Relaxed point defects in MgAl6Se4As4 (I-42m)

Each is one defect in a periodic cell, named by the atoms that it adds and removes. Nearby atoms may have rearranged, and its site needn't be the most stable one. Unless it was free, the lattice is the bulk crystal's, which may come from another functional.

Be in place of one Al atom (Al23As16BeMg4Se16, charge -1), relaxed in r2SCAN+rVV10:
60
Lattice="0 11.1682 0 11.1682 0 0 2.792 2.792 -11.4555" pbc="T T T"
Mg 2.797 2.793 -11.452
Mg 8.37 2.798 -11.441
Mg 2.803 8.368 -11.441
Se 4.284 4.281 -9.99
Se 9.883 4.275 -9.981
Se 6.894 6.892 -9.993
Se 12.477 6.873 -9.981
Se 4.279 9.88 -9.98
Se 9.862 9.859 -9.995
Se 6.874 12.476 -9.979
Se 12.475 12.472 -9.992
Al 8.381 5.58 -8.585
Al 5.579 8.379 -8.583
Al 11.175 8.375 -8.584
Al 8.375 11.175 -8.584
Al 5.541 2.775 -8.544
Al 11.214 2.812 -8.545
Al 2.774 5.541 -8.546
Al 2.812 11.213 -8.545
As 6.977 4.191 -7.162
As 4.19 6.974 -7.161
As 9.783 6.971 -7.157
As 6.969 9.785 -7.158
As 12.563 9.78 -7.161
As 9.78 12.563 -7.162
As 12.658 4.099 -7.075
As 4.097 12.656 -7.075
Al 11.208 5.545 -5.755
Al 5.544 11.21 -5.754
Be 2.791 2.796 -5.727
Al 8.376 2.793 -5.729
Al 5.55 5.549 -5.708
Al 2.791 8.378 -5.729
Al 8.375 8.379 -5.729
Al 11.204 11.205 -5.705
As 1.486 1.484 -4.395
As 4.103 4.102 -4.394
As 6.974 1.396 -4.298
As 9.782 4.187 -4.299
As 1.398 6.971 -4.3
As 6.973 6.971 -4.3
As 4.187 9.782 -4.3
As 9.781 9.78 -4.299
Al 5.54 2.818 -2.917
Al 11.215 2.769 -2.916
Al 2.816 5.54 -2.917
Al 8.38 5.579 -2.876
Al 5.58 8.383 -2.876
Al 11.175 8.376 -2.874
Al 2.767 11.214 -2.916
Al 8.374 11.173 -2.873
Se 4.104 1.484 -1.468
Se 9.705 1.489 -1.483
Se 1.488 4.1 -1.468
Se 7.056 4.09 -1.485
Se 4.095 7.053 -1.485
Se 9.689 7.064 -1.456
Se 1.494 9.7 -1.483
Se 7.069 9.684 -1.456
Mg 5.585 5.582 -0.012

Be in place of one Al atom (Al23As16BeMg4Se16, charge +1), loosely relaxed in r2SCAN+rVV10:
60
Lattice="0 11.1682 0 11.1682 0 0 2.792 2.792 -11.4555" pbc="T T T"
Mg 8.375 2.797 -11.409
Mg 2.784 8.378 -11.405
Se 4.36 4.353 -10.194
Se 12.388 12.369 -10.185
Se 6.923 6.915 -9.968
Se 9.848 9.844 -9.956
Se 9.925 4.259 -9.946
Se 12.483 6.831 -9.947
Se 4.263 9.915 -9.948
Se 6.842 12.49 -9.945
Al 11.229 2.658 -8.655
Al 5.522 2.911 -8.653
Al 2.913 5.52 -8.658
Al 8.394 5.569 -8.577
Al 5.569 8.386 -8.581
Al 11.185 8.363 -8.569
Al 2.679 11.229 -8.645
Al 8.365 11.184 -8.572
As 3.749 1.841 -7.259
As 1.825 3.753 -7.278
As 6.96 4.2 -7.168
As 4.196 6.958 -7.169
As 12.558 9.793 -7.159
As 9.793 12.552 -7.159
As 9.823 6.929 -7.143
As 6.935 9.814 -7.149
Al 8.378 2.798 -5.775
Al 2.789 8.374 -5.772
Al 5.556 5.56 -5.701
Al 8.376 8.373 -5.711
Al 11.195 11.194 -5.689
Al 11.18 5.575 -5.613
Al 5.597 11.152 -5.597
Be 2.787 2.8 -5.36
As 1.435 1.447 -4.291
As 6.963 1.459 -4.293
As 9.785 4.136 -4.29
As 4.137 4.16 -4.298
As 1.446 6.97 -4.286
As 6.969 6.972 -4.295
As 4.129 9.786 -4.288
As 9.773 9.78 -4.291
Al 8.38 5.587 -2.873
Al 5.583 8.384 -2.869
Al 11.156 8.366 -2.866
Al 8.36 11.167 -2.869
Al 5.555 2.837 -2.839
Al 11.193 2.77 -2.827
Al 2.823 5.571 -2.829
Al 2.76 11.2 -2.833
Se 9.649 1.493 -1.456
Se 7.093 4.098 -1.452
Se 9.681 7.051 -1.459
Se 1.49 9.656 -1.464
Se 7.049 9.694 -1.464
Se 4.11 1.492 -1.434
Se 1.482 4.121 -1.429
Se 4.098 7.102 -1.444
Mg 5.597 5.599 -0.012
Mg 11.154 11.152 -0.035

Be in place of one Al atom (Al53As36BeMg9Se36, atomic moments summing to 0.6 μB), relaxed in r2SCAN+rVV10:
135
Lattice="-8.3761 -8.3761 -11.4555 -8.3761 8.3761 -11.4555 8.3761 -8.3761 -11.4555" pbc="T T T"
As -6.978 -9.771 -30.069
As -9.666 -6.891 -30.121
Al -8.377 -8.347 -28.657
Al -11.13 -5.586 -28.669
Al -5.622 -5.579 -28.669
As -4.189 -9.777 -27.203
As -6.974 -6.981 -27.192
As -9.779 -4.184 -27.192
As -4.207 -4.197 -27.214
Al -2.789 -11.171 -25.783
Al -5.582 -8.379 -25.77
Al -8.376 -5.583 -25.77
Al -2.801 -5.591 -25.784
Al -11.171 -2.789 -25.77
Al -5.587 -2.794 -25.776
Se -1.491 -15.256 -24.379
Se -1.483 -9.687 -24.373
Se -4.085 -7.081 -24.361
Se -7.073 -4.09 -24.358
Se -1.497 -4.096 -24.377
Se -15.269 -1.479 -24.373
Se -9.682 -1.485 -24.361
Se -4.091 -1.489 -24.371
Mg -5.576 -11.172 -22.914
Mg -0.031 -11.215 -22.907
Mg -5.577 -5.582 -22.913
Se -4.081 -9.689 -21.463
Se -7.07 -7.077 -21.465
Se -1.493 -7.073 -21.47
Se -9.683 -4.089 -21.465
Se -4.079 -4.082 -21.467
Se -12.673 -1.478 -21.464
Se -7.061 -1.477 -21.466
Se -1.473 -1.47 -21.464
Se -1.391 -12.693 -21.335
Be -0.002 -13.958 -20.067
Al -2.77 -11.192 -20.053
Al -5.573 -8.384 -20.059
Al -0.013 -8.383 -20.055
Al -8.377 -5.583 -20.059
Al -2.787 -5.581 -20.055
Al -11.18 -2.782 -20.059
Al -5.562 -2.77 -20.058
Al 0.012 -2.784 -20.055
Al -13.982 0.026 -20.054
Al -8.375 0.006 -20.056
Al -2.723 0.064 -20.049
As 1.29 -12.651 -18.666
As -4.189 -12.557 -18.612
As -1.399 -9.771 -18.611
As -4.188 -6.976 -18.628
As 1.387 -6.981 -18.629
As -6.968 -4.179 -18.635
As -1.387 -4.186 -18.628
As -9.778 -1.388 -18.631
As -4.157 -1.356 -18.635
As -12.564 1.391 -18.611
As -6.976 1.399 -18.626
Al -5.581 -11.164 -17.18
Al 0.002 -11.196 -17.202
Al -2.794 -8.373 -17.188
Al 2.781 -8.389 -17.198
Al -5.582 -5.579 -17.192
Al 0 -5.584 -17.184
Al -8.375 -2.785 -17.203
Al -2.782 -2.778 -17.198
Al 2.793 -2.793 -17.189
Al -11.171 -0.002 -17.181
Al -5.571 0.014 -17.189
Al -8.377 2.793 -17.191
As 1.391 -9.781 -15.755
As -6.984 -6.982 -15.766
As 4.182 -6.989 -15.761
As -9.768 -4.185 -15.766
As -4.183 -4.178 -15.761
As -6.977 -1.392 -15.763
As -1.391 -1.385 -15.755
As -9.769 1.395 -15.752
As -4.169 1.408 -15.759
As -6.983 4.191 -15.752
As -4.187 -9.765 -15.746
As -1.4 -6.979 -15.749
As 1.4 -4.188 -15.75
Al -5.586 -8.371 -14.326
Al -0.004 -8.382 -14.324
Al 5.587 -8.377 -14.328
Al -8.377 -5.584 -14.335
Al -2.794 -5.579 -14.325
Al 2.793 -5.589 -14.325
Al -5.587 -2.789 -14.328
Al 0.004 -2.785 -14.325
Al -8.373 -0.001 -14.324
Al -2.79 0.004 -14.321
Al -5.575 2.801 -14.328
Al -8.38 5.586 -14.323
Se -4.288 -6.879 -12.916
Se 1.302 -6.89 -12.916
Se -6.886 -4.287 -12.924
Se -1.303 -4.277 -12.917
Se 4.288 -4.287 -12.917
Se -4.286 -1.301 -12.915
Se 1.306 -1.305 -12.905
Se -6.879 1.305 -12.923
Se -1.303 1.301 -12.903
Se -4.291 4.291 -12.904
Mg -2.801 -8.37 -11.458
Mg 2.811 -8.359 -11.458
Mg -8.347 -8.328 -11.452
Mg -2.812 -2.808 -11.459
Mg -8.376 2.793 -11.465
Mg -2.799 2.792 -11.457
Se -1.302 -6.882 -10.009
Se 4.307 -6.852 -10.005
Se -4.308 -4.315 -10.005
Se 1.301 -4.284 -10.009
Se -6.904 -1.32 -10.008
Se -1.316 -1.313 -10.011
Se -4.297 1.292 -10.012
Se -6.883 4.283 -10.014
Se -6.987 -6.85 -9.881
Al -2.799 -5.596 -8.592
Al 2.798 -5.57 -8.592
Al -5.654 -2.854 -8.593
Al -0.001 -2.795 -8.601
Al -2.815 -0.021 -8.602
Al -5.59 2.791 -8.599
As -1.4 -4.189 -7.172
As -4.219 -1.435 -7.179
As 1.402 -1.402 -7.174
As -1.408 1.388 -7.181
As -4.188 4.185 -7.172
Al -2.804 -2.805 -5.733
Al -0.002 -0.005 -5.747
Al -2.794 2.787 -5.737
As -1.4 -1.398 -4.307
